Relaxed structures from a DFT study of C on Si's site in SiC (F-43m); 3C polytype

They can include metastable forms, forms that only their symmetry keeps from distorting, and reference structures, such as a clean host or a free molecule. Many lattices were held, and may come from another functional. Learned potentials proposed many of the starting structures, and made any amorphous part.

A supercell with the defect (46 C and 44 Si atoms), relaxed in HSE06:
90
Lattice="6.535 6.535 -4.3567 -6.535 4.3567 -6.535 -6.535 4.3567 6.535" pbc="T T T"
C -1.086 9.827 -9.827
Si -2.189 10.886 -8.724
C -1.087 7.623 -7.626
C -3.29 9.778 -7.634
C 1.085 9.803 -7.626
Si -4.393 6.518 -6.572
Si 0.002 6.53 -6.522
Si -2.186 8.707 -6.541
Si 2.176 8.716 -6.533
Si -4.361 10.882 -6.544
Si -0.008 10.893 -6.537
C -3.29 7.614 -5.472
C -5.449 9.773 -5.474
C -5.442 5.442 -5.441
C -1.085 5.422 -5.423
C 1.087 7.633 -5.437
C -1.097 9.801 -5.448
C -3.272 11.977 -5.449
C -5.437 14.157 -5.438
Si -4.349 4.351 -4.353
Si -6.539 6.531 -4.357
Si -2.185 6.525 -4.364
Si 2.185 6.543 -4.358
Si -4.36 8.703 -4.367
Si -6.534 10.878 -4.37
Si -2.18 10.892 -4.358
Si 0.016 4.323 -4.319
Si -0.006 8.726 -4.346
Si -4.345 13.067 -4.347
C -7.642 5.446 -3.269
C -3.243 5.419 -3.264
C 1.092 5.451 -3.269
C -5.44 7.613 -3.267
C -1.098 7.624 -3.273
C 3.288 7.633 -3.29
C -7.62 9.799 -3.269
C -3.272 9.799 -3.272
C -5.446 11.974 -3.276
C 1.083 9.829 -3.243
C -0.964 3.145 -3.141
C 0.002 2.179 -2.177
Si -2.143 4.32 -2.162
Si 2.142 4.32 -2.194
Si -8.729 6.545 -2.178
Si -4.345 6.522 -2.176
Si -0.006 6.535 -2.18
Si -6.53 8.709 -2.177
Si -2.18 8.713 -2.178
Si 2.183 8.725 -2.186
Si -8.71 10.89 -2.179
Si -4.357 10.891 -2.179
Si -6.534 13.075 -2.191
C -0.964 1.215 -1.212
C 0.965 3.143 -1.214
C -3.273 3.272 -1.083
C -5.448 5.445 -1.09
C -1.098 5.448 -1.081
C -7.625 7.623 -1.09
C -3.267 7.624 -1.087
C 1.093 7.625 -1.099
C -9.796 9.799 -1.085
C -5.444 9.804 -1.085
C -1.088 9.802 -1.089
C -3.27 11.982 -1.089
Si -2.143 2.194 -0.035
Si -0.017 4.318 -0.036
Si -4.363 4.362 0.009
Si -6.532 6.539 0
Si -2.19 6.536 0.013
Si -8.708 8.709 0.008
Si -4.344 8.727 0.001
Si 0.007 8.714 -0.001
Si -2.14 10.931 -0.013
C -1.095 3.27 1.094
C -7.624 5.447 1.088
C -3.294 5.451 1.116
C -9.777 7.618 1.115
C -5.438 7.634 1.088
C -1.086 7.623 1.087
C -3.241 9.831 1.087
Si -6.548 4.396 2.217
Si -2.187 4.361 2.183
Si -8.675 6.522 2.217
Si -4.391 6.552 2.217
Si -2.172 8.722 2.173
C -3.294 3.294 3.271
C -3.26 7.629 3.264
C -5.569 5.573 3.394
Si -4.392 4.395 4.373
Si -6.519 4.393 6.501

A supercell with the defect (46 C and 44 Si atoms), relaxed in PBEsol:
90
Lattice="6.535 6.535 -4.3567 -6.535 4.3567 -6.535 -6.535 4.3567 6.535" pbc="T T T"
C -1.086 9.828 -9.827
Si -2.19 10.885 -8.724
C -1.086 7.623 -7.626
C -3.291 9.776 -7.634
C 1.085 9.803 -7.627
Si -4.395 6.52 -6.574
Si 0.002 6.53 -6.521
Si -2.186 8.707 -6.542
Si 2.175 8.717 -6.532
Si -4.361 10.882 -6.544
Si -0.009 10.893 -6.537
C -3.291 7.613 -5.473
C -5.448 9.772 -5.476
C -5.442 5.442 -5.441
C -1.085 5.421 -5.422
C 1.086 7.634 -5.436
C -1.097 9.801 -5.448
C -3.273 11.977 -5.45
C -5.437 14.157 -5.437
Si -4.35 4.351 -4.353
Si -6.54 6.531 -4.356
Si -2.186 6.525 -4.365
Si 2.184 6.543 -4.358
Si -4.359 8.703 -4.366
Si -6.533 10.877 -4.371
Si -2.18 10.892 -4.357
Si 0.014 4.321 -4.317
Si -0.006 8.727 -4.345
Si -4.344 13.067 -4.346
C -7.643 5.446 -3.269
C -3.241 5.418 -3.264
C 1.092 5.451 -3.269
C -5.44 7.612 -3.267
C -1.099 7.624 -3.273
C 3.289 7.634 -3.291
C -7.619 9.798 -3.269
C -3.272 9.799 -3.272
C -5.446 11.973 -3.276
C 1.082 9.831 -3.242
C -0.959 3.14 -3.136
C 0.002 2.179 -2.177
Si -2.141 4.318 -2.163
Si 2.141 4.318 -2.192
Si -8.73 6.546 -2.178
Si -4.344 6.521 -2.176
Si -0.007 6.535 -2.18
Si -6.529 8.709 -2.176
Si -2.18 8.714 -2.178
Si 2.184 8.724 -2.187
Si -8.709 10.89 -2.18
Si -4.357 10.891 -2.179
Si -6.534 13.076 -2.192
C -0.958 1.22 -1.217
C 0.959 3.137 -1.219
C -3.274 3.272 -1.083
C -5.448 5.444 -1.091
C -1.098 5.448 -1.081
C -7.625 7.623 -1.09
C -3.267 7.624 -1.087
C 1.094 7.625 -1.1
C -9.796 9.799 -1.086
C -5.444 9.805 -1.085
C -1.088 9.802 -1.088
C -3.271 11.982 -1.088
Si -2.141 2.192 -0.037
Si -0.015 4.316 -0.038
Si -4.363 4.362 0.009
Si -6.531 6.539 0
Si -2.19 6.536 0.013
Si -8.709 8.709 0.008
Si -4.343 8.727 0.002
Si 0.008 8.714 0
Si -2.138 10.932 -0.011
C -1.095 3.27 1.094
C -7.623 5.447 1.088
C -3.296 5.451 1.117
C -9.775 7.618 1.116
C -5.437 7.634 1.088
C -1.086 7.623 1.087
C -3.24 9.832 1.087
Si -6.546 4.398 2.219
Si -2.186 4.361 2.182
Si -8.673 6.524 2.219
Si -4.393 6.551 2.219
Si -2.171 8.721 2.173
C -3.296 3.296 3.271
C -3.259 7.629 3.264
C -5.574 5.578 3.4
Si -4.393 4.396 4.371
Si -6.521 4.395 6.5

A supercell with the defect (46 C and 44 Si atoms), relaxed in RPBE:
90
Lattice="6.535 6.535 -4.3567 -6.535 4.3567 -6.535 -6.535 4.3567 6.535" pbc="T T T"
C -1.086 9.827 -9.827
Si -2.189 10.885 -8.723
C -1.086 7.623 -7.626
C -3.291 9.777 -7.634
C 1.085 9.803 -7.627
Si -4.393 6.52 -6.572
Si 0.002 6.53 -6.522
Si -2.185 8.707 -6.541
Si 2.175 8.717 -6.533
Si -4.361 10.882 -6.544
Si -0.009 10.893 -6.537
C -3.29 7.614 -5.472
C -5.448 9.773 -5.475
C -5.442 5.442 -5.441
C -1.085 5.422 -5.423
C 1.086 7.633 -5.436
C -1.097 9.801 -5.448
C -3.272 11.977 -5.45
C -5.437 14.157 -5.437
Si -4.35 4.351 -4.353
Si -6.54 6.531 -4.357
Si -2.185 6.525 -4.365
Si 2.184 6.542 -4.358
Si -4.359 8.703 -4.366
Si -6.533 10.877 -4.371
Si -2.18 10.892 -4.357
Si 0.014 4.323 -4.319
Si -0.006 8.727 -4.345
Si -4.344 13.067 -4.347
C -7.643 5.446 -3.269
C -3.242 5.419 -3.264
C 1.092 5.451 -3.269
C -5.44 7.613 -3.267
C -1.099 7.624 -3.273
C 3.288 7.633 -3.29
C -7.619 9.798 -3.269
C -3.272 9.799 -3.272
C -5.446 11.973 -3.276
C 1.082 9.83 -3.243
C -0.964 3.145 -3.141
C 0.002 2.179 -2.177
Si -2.142 4.32 -2.164
Si 2.142 4.319 -2.192
Si -8.729 6.546 -2.178
Si -4.345 6.522 -2.176
Si -0.006 6.534 -2.18
Si -6.53 8.709 -2.177
Si -2.18 8.714 -2.178
Si 2.184 8.724 -2.187
Si -8.71 10.89 -2.18
Si -4.357 10.891 -2.179
Si -6.534 13.075 -2.192
C -0.964 1.215 -1.212
C 0.964 3.142 -1.214
C -3.274 3.272 -1.083
C -5.448 5.444 -1.091
C -1.098 5.448 -1.081
C -7.625 7.624 -1.09
C -3.267 7.624 -1.087
C 1.094 7.625 -1.1
C -9.796 9.799 -1.086
C -5.444 9.804 -1.085
C -1.088 9.802 -1.088
C -3.271 11.982 -1.089
Si -2.142 2.192 -0.035
Si -0.015 4.318 -0.037
Si -4.362 4.362 0.008
Si -6.531 6.539 0
Si -2.19 6.536 0.013
Si -8.709 8.709 0.007
Si -4.344 8.727 0.002
Si 0.007 8.714 -0.001
Si -2.14 10.931 -0.011
C -1.095 3.27 1.094
C -7.623 5.447 1.087
C -3.295 5.451 1.117
C -9.776 7.618 1.115
C -5.438 7.634 1.088
C -1.086 7.623 1.087
C -3.241 9.831 1.087
Si -6.546 4.396 2.217
Si -2.186 4.361 2.182
Si -8.675 6.524 2.217
Si -4.392 6.55 2.217
Si -2.172 8.721 2.173
C -3.295 3.295 3.271
C -3.26 7.629 3.264
C -5.569 5.573 3.394
Si -4.392 4.395 4.371
Si -6.521 4.393 6.501

A supercell with the defect (46 C and 44 Si atoms), relaxed in r2SCAN:
90
Lattice="6.535 6.535 -4.3567 -6.535 4.3567 -6.535 -6.535 4.3567 6.535" pbc="T T T"
C -1.086 9.826 -9.825
Si -2.188 10.887 -8.723
C -1.087 7.623 -7.626
C -3.289 9.779 -7.633
C 1.086 9.803 -7.626
Si -4.391 6.518 -6.57
Si 0.002 6.531 -6.523
Si -2.186 8.707 -6.541
Si 2.176 8.717 -6.533
Si -4.361 10.882 -6.544
Si -0.008 10.893 -6.536
C -3.288 7.614 -5.47
C -5.448 9.775 -5.473
C -5.442 5.442 -5.441
C -1.085 5.423 -5.424
C 1.087 7.633 -5.437
C -1.096 9.801 -5.448
C -3.272 11.977 -5.449
C -5.437 14.157 -5.438
Si -4.35 4.351 -4.353
Si -6.539 6.531 -4.357
Si -2.185 6.525 -4.364
Si 2.185 6.543 -4.358
Si -4.36 8.703 -4.366
Si -6.534 10.878 -4.37
Si -2.18 10.891 -4.358
Si 0.016 4.325 -4.321
Si -0.006 8.725 -4.346
Si -4.345 13.067 -4.348
C -7.641 5.446 -3.269
C -3.244 5.42 -3.264
C 1.092 5.451 -3.269
C -5.441 7.613 -3.267
C -1.098 7.624 -3.272
C 3.287 7.633 -3.289
C -7.62 9.799 -3.269
C -3.272 9.799 -3.272
C -5.445 11.974 -3.275
C 1.083 9.828 -3.244
C -0.971 3.152 -3.148
C 0.001 2.179 -2.177
Si -2.145 4.322 -2.162
Si 2.144 4.322 -2.194
Si -8.728 6.545 -2.178
Si -4.346 6.523 -2.176
Si -0.005 6.535 -2.18
Si -6.531 8.709 -2.177
Si -2.18 8.713 -2.178
Si 2.182 8.724 -2.185
Si -8.71 10.89 -2.179
Si -4.357 10.891 -2.179
Si -6.534 13.075 -2.19
C -0.971 1.208 -1.205
C 0.972 3.15 -1.207
C -3.273 3.272 -1.083
C -5.448 5.444 -1.09
C -1.097 5.448 -1.081
C -7.625 7.623 -1.09
C -3.267 7.624 -1.087
C 1.093 7.625 -1.098
C -9.796 9.799 -1.085
C -5.444 9.804 -1.086
C -1.088 9.802 -1.089
C -3.27 11.981 -1.089
Si -2.145 2.194 -0.033
Si -0.017 4.32 -0.034
Si -4.362 4.362 0.009
Si -6.532 6.538 0
Si -2.189 6.536 0.012
Si -8.708 8.709 0.008
Si -4.345 8.726 0.001
Si 0.006 8.714 -0.001
Si -2.142 10.929 -0.013
C -1.095 3.27 1.094
C -7.624 5.447 1.088
C -3.293 5.451 1.115
C -9.778 7.619 1.113
C -5.438 7.633 1.088
C -1.086 7.623 1.087
C -3.242 9.83 1.087
Si -6.548 4.394 2.215
Si -2.187 4.361 2.182
Si -8.677 6.522 2.215
Si -4.39 6.553 2.215
Si -2.172 8.722 2.173
C -3.293 3.293 3.271
C -3.26 7.629 3.264
C -5.562 5.566 3.387
Si -4.39 4.393 4.373
Si -6.519 4.391 6.503
